Relaxed surfaces of OTe15K16Zn8 (Pmn21)

Miller indices refer to the conventional cell with roughly a = 27.3 Å, b = 13.8 Å, c = 7.1 Å. A slab's termination, or an adsorbate's site, needn't be the most stable one. Unless it was free, the lattice is the bulk crystal's, which may come from another functional.

A (010) slab (32 K, 2 O, 30 Te and 16 Zn atoms), relaxed in RPBE:
80
Lattice="7.4534 0 0 0 28.5288 0 0 0 27.5285" pbc="T T F"
K 1.587 14.264 7.735
K 6.092 3.555 8.234
K 5.826 10.83 8.236
K 5.826 17.698 8.236
K 6.092 24.974 8.234
K 1.367 7.198 8.255
K 1.367 21.331 8.255
Te 5.122 14.264 8.448
K 1.485 0 8.639
Te 5.277 0 8.736
Te 2.412 3.52 8.699
Te 5.077 7.301 8.656
Te 5.077 21.228 8.656
Te 2.412 25.008 8.699
Te 2.059 10.845 8.795
Te 2.059 17.683 8.795
Zn 3.745 5.392 10.165
Zn 3.633 9.068 10.243
Zn 3.633 19.461 10.243
Zn 3.745 23.137 10.165
Zn 3.475 12.781 10.264
Zn 3.475 15.748 10.264
Zn 3.997 1.732 10.402
Zn 3.997 26.797 10.402
O 2.473 14.264 11.087
K 7.104 14.264 11.379
Te 5.28 3.704 11.734
Te 2.277 7.167 11.725
Te 2.277 21.362 11.725
Te 5.28 24.825 11.734
Te 4.928 10.989 11.795
Te 4.928 17.54 11.795
Te 2.731 0 12.14
K 1.418 3.54 12.134
K 1.418 24.989 12.134
K 6.037 7.204 12.186
K 6.037 21.324 12.186
K 1.174 10.516 12.266
K 1.174 18.013 12.266
K 6.778 0 13.735
K 3.051 14.264 13.793
K 4.901 3.748 15.262
K 2.31 7.06 15.342
K 2.31 21.469 15.342
K 4.901 24.78 15.262
K 5.144 10.724 15.394
Te 6.458 14.264 15.389
K 5.144 17.804 15.394
Te 1.201 3.276 15.733
Te 1.201 25.253 15.733
Te 6.004 7.097 15.803
Te 1.553 10.56 15.795
Te 1.553 17.969 15.795
Te 6.004 21.432 15.803
K 3.377 0 16.149
O 6.2 0 16.442
Zn 0.271 12.533 17.126
Zn 0.271 15.996 17.126
Zn 7.201 1.484 17.265
Zn 7.359 5.197 17.285
Zn 7.359 23.332 17.285
Zn 7.201 27.045 17.265
Zn 0.018 8.873 17.363
Zn 0.018 19.656 17.363
Te 5.786 3.419 18.733
Te 5.786 25.11 18.733
Te 6.139 10.744 18.829
Te 1.55 14.264 18.792
Te 6.139 17.785 18.829
Te 1.35 6.963 18.873
K 5.211 14.264 18.889
Te 1.35 21.566 18.873
Te 1.396 0 19.08
K 2.099 3.434 19.293
K 5.094 7.067 19.273
K 2.365 10.71 19.295
K 2.365 17.819 19.295
K 5.094 21.462 19.273
K 2.099 25.095 19.293
K 5.313 0 19.793

A (010) slab with H added as an adsorbate (1 H, 32 K, 2 O, 30 Te and 16 Zn atoms), relaxed in RPBE with the first 55 atoms held:
81
Lattice="7.4534 0 0 0 28.5288 0 0 0 27.5285" pbc="T T F"
K 1.587 14.264 6.485
K 6.092 3.555 6.984
K 1.367 7.198 7.005
K 5.826 10.83 6.986
K 5.826 17.698 6.986
K 1.367 21.331 7.005
K 6.092 24.974 6.984
Te 5.122 14.264 7.198
K 1.485 0 7.389
Te 2.412 3.52 7.449
Te 5.077 7.301 7.406
Te 5.077 21.228 7.406
Te 2.412 25.008 7.449
Te 5.277 0 7.486
Te 2.059 10.845 7.545
Te 2.059 17.683 7.545
Zn 3.745 5.392 8.915
Zn 3.745 23.137 8.915
Zn 3.633 9.068 8.993
Zn 3.475 12.781 9.014
Zn 3.475 15.748 9.014
Zn 3.633 19.461 8.993
Zn 3.997 1.732 9.152
Zn 3.997 26.797 9.152
O 2.473 14.264 9.837
K 7.104 14.264 10.129
Te 5.28 3.704 10.484
Te 2.277 7.167 10.475
Te 4.928 10.989 10.545
Te 4.928 17.54 10.545
Te 2.277 21.362 10.475
Te 5.28 24.825 10.484
Te 2.731 0 10.89
K 1.418 3.54 10.884
K 6.037 7.204 10.936
K 6.037 21.324 10.936
K 1.418 24.989 10.884
K 1.174 10.516 11.016
K 1.174 18.013 11.016
K 6.778 0 12.485
K 3.051 14.264 12.543
K 4.901 3.748 14.012
K 4.901 24.78 14.012
K 2.31 7.06 14.092
K 5.144 10.724 14.144
Te 6.458 14.264 14.139
K 5.144 17.804 14.144
K 2.31 21.469 14.092
Te 1.201 3.276 14.483
Te 1.553 10.56 14.545
Te 1.553 17.969 14.545
Te 1.201 25.253 14.483
Te 6.004 7.097 14.553
Te 6.004 21.432 14.553
K 3.377 0 14.899
O 6.197 28.515 15.18
Zn 0.845 12.885 15.443
Zn 0.213 16.073 15.94
Zn 7.179 1.486 16.001
Zn 7.365 23.342 16.032
Zn 7.205 27.049 16.017
Zn 7.345 5.184 16.07
Zn 0.021 19.668 16.12
Zn 0.011 8.755 16.167
H 6.467 9.766 17.244
Te 5.768 3.389 17.471
Te 1.668 14.306 17.463
Te 5.783 25.098 17.487
Te 1.389 6.871 17.631
Te 6.157 17.772 17.594
Te 1.357 21.563 17.624
K 5.362 14.003 17.796
Te 1.386 28.508 17.826
K 2.11 3.399 18.046
K 2.441 17.86 18.016
K 5.102 21.512 18.031
K 2.101 25.097 18.046
K 5.077 7.149 18.186
K 1.742 10.653 18.487
K 5.323 28.525 18.561
Te 5.454 10.628 18.759

A (010) slab with H added as an adsorbate (1 H, 32 K, 2 O, 30 Te and 16 Zn atoms, net moment 1 μB), relaxed in RPBE with the first 55 atoms held:
81
Lattice="7.4534 0 0 0 28.5288 0 0 0 27.5285" pbc="T T F"
K 1.587 14.264 6.485
K 6.092 3.555 6.984
K 1.367 7.198 7.005
K 5.826 10.83 6.986
K 5.826 17.698 6.986
K 1.367 21.331 7.005
K 6.092 24.974 6.984
Te 5.122 14.264 7.198
K 1.485 0 7.389
Te 2.412 3.52 7.449
Te 5.077 7.301 7.406
Te 5.077 21.228 7.406
Te 2.412 25.008 7.449
Te 5.277 0 7.486
Te 2.059 10.845 7.545
Te 2.059 17.683 7.545
Zn 3.745 5.392 8.915
Zn 3.745 23.137 8.915
Zn 3.633 9.068 8.993
Zn 3.475 12.781 9.014
Zn 3.475 15.748 9.014
Zn 3.633 19.461 8.993
Zn 3.997 1.732 9.152
Zn 3.997 26.797 9.152
O 2.473 14.264 9.837
K 7.104 14.264 10.129
Te 5.28 3.704 10.484
Te 2.277 7.167 10.475
Te 4.928 10.989 10.545
Te 4.928 17.54 10.545
Te 2.277 21.362 10.475
Te 5.28 24.825 10.484
Te 2.731 0 10.89
K 1.418 3.54 10.884
K 6.037 7.204 10.936
K 6.037 21.324 10.936
K 1.418 24.989 10.884
K 1.174 10.516 11.016
K 1.174 18.013 11.016
K 6.778 0 12.485
K 3.051 14.264 12.543
K 4.901 3.748 14.012
K 4.901 24.78 14.012
K 2.31 7.06 14.092
K 5.144 10.724 14.144
Te 6.458 14.264 14.139
K 5.144 17.804 14.144
K 2.31 21.469 14.092
Te 1.201 3.276 14.483
Te 1.553 10.56 14.545
Te 1.553 17.969 14.545
Te 1.201 25.253 14.483
Te 6.004 7.097 14.553
Te 6.004 21.432 14.553
K 3.377 0 14.899
O 6.197 28.517 15.18
Zn 0.837 12.879 15.452
Zn 0.209 16.073 15.94
Zn 7.178 1.488 16.003
Zn 7.366 23.342 16.032
Zn 7.206 27.052 16.019
Zn 7.34 5.188 16.069
Zn 0.02 19.668 16.12
Zn 7.452 8.77 16.156
H 6.478 9.759 17.168
Te 5.769 3.394 17.473
Te 1.656 14.309 17.465
Te 5.784 25.099 17.486
Te 1.386 6.895 17.6
Te 6.154 17.773 17.592
Te 1.356 21.563 17.624
K 5.354 13.995 17.816
Te 1.387 28.512 17.827
K 2.109 3.416 18.039
K 2.437 17.857 18.018
K 5.104 21.516 18.032
K 2.101 25.1 18.049
K 5.073 7.191 18.19
K 5.321 0.001 18.563
K 1.684 10.668 18.56
Te 5.407 10.642 18.834

A (010) slab (32 K, 2 O, 30 Te and 16 Zn atoms), relaxed in RPBE with the first 55 atoms held:
80
Lattice="7.4534 0 0 0 28.5288 0 0 0 27.5285" pbc="T T F"
K 1.587 14.264 6.485
K 6.092 3.555 6.984
K 1.367 7.198 7.005
K 5.826 10.83 6.986
K 5.826 17.698 6.986
K 1.367 21.331 7.005
K 6.092 24.974 6.984
Te 5.122 14.264 7.198
K 1.485 0 7.389
Te 2.412 3.52 7.449
Te 5.077 7.301 7.406
Te 5.077 21.228 7.406
Te 2.412 25.008 7.449
Te 5.277 0 7.486
Te 2.059 10.845 7.545
Te 2.059 17.683 7.545
Zn 3.745 5.392 8.915
Zn 3.745 23.137 8.915
Zn 3.633 9.068 8.993
Zn 3.475 12.781 9.014
Zn 3.475 15.748 9.014
Zn 3.633 19.461 8.993
Zn 3.997 1.732 9.152
Zn 3.997 26.797 9.152
O 2.473 14.264 9.837
K 7.104 14.264 10.129
Te 5.28 3.704 10.484
Te 2.277 7.167 10.475
Te 4.928 10.989 10.545
Te 4.928 17.54 10.545
Te 2.277 21.362 10.475
Te 5.28 24.825 10.484
Te 2.731 0 10.89
K 1.418 3.54 10.884
K 6.037 7.204 10.936
K 6.037 21.324 10.936
K 1.418 24.989 10.884
K 1.174 10.516 11.016
K 1.174 18.013 11.016
K 6.778 0 12.485
K 3.051 14.264 12.543
K 4.901 3.748 14.012
K 4.901 24.78 14.012
K 2.31 7.06 14.092
K 5.144 10.724 14.144
Te 6.458 14.264 14.139
K 5.144 17.804 14.144
K 2.31 21.469 14.092
Te 1.201 3.276 14.483
Te 1.553 10.56 14.545
Te 1.553 17.969 14.545
Te 1.201 25.253 14.483
Te 6.004 7.097 14.553
Te 6.004 21.432 14.553
K 3.377 0 14.899
O 6.198 28.516 15.182
Zn 0.696 12.787 15.563
Zn 0.234 16.049 15.918
Zn 7.185 1.485 15.998
Zn 7.351 5.2 16.039
Zn 7.365 23.338 16.033
Zn 7.206 27.048 16.019
Zn 0.019 19.66 16.122
Zn 7.335 8.861 16.227
Te 5.771 3.394 17.471
Te 1.65 14.287 17.501
Te 5.787 25.097 17.49
Te 1.354 6.923 17.601
Te 6.162 17.757 17.589
Te 1.353 21.559 17.627
K 5.363 14.002 17.683
Te 5.925 10.477 17.8
Te 1.386 28.515 17.829
K 2.09 3.425 18.029
K 2.438 17.833 18.014
K 5.099 21.503 18.025
K 2.105 25.098 18.039
K 5.047 7.019 18.112
K 2.193 10.607 18.148
K 5.313 0 18.547
